Relaxed surfaces of AgSbTe (P-3m1)

Miller indices refer to the conventional cell with roughly a = 4.4 Å, c = 29.9 Å. A slab's termination, or an adsorbate's site, needn't be the most stable one. Unless it was free, the lattice is the bulk crystal's, which may come from another functional.

A (0001) slab (6 Ag, 6 Sb and 6 Te atoms), relaxed in r2SCAN+rVV10 with the first 12 atoms held:
18
Lattice="4.4219 0 0 -2.2109 3.8294 0 0 0 41.6253" pbc="T T F"
Ag 2.211 1.276 12.015
Ag 0 0 13.556
Te 2.211 1.276 14.894
Ag 0 2.553 16.225
Ag 2.211 1.276 17.75
Te 0 2.553 19.081
Ag 0 0 20.42
Ag 0 2.553 21.961
Te 0 0 23.246
Sb 2.211 1.276 25.189
Te 0 2.553 26.775
Sb 0 0 29.225
Te 2.211 1.276 7.224
Sb 0 2.553 8.787
Te 0 0 10.73
Sb 2.211 1.276 30.692
Sb 0 2.553 32.979
Sb 0 0 34.457
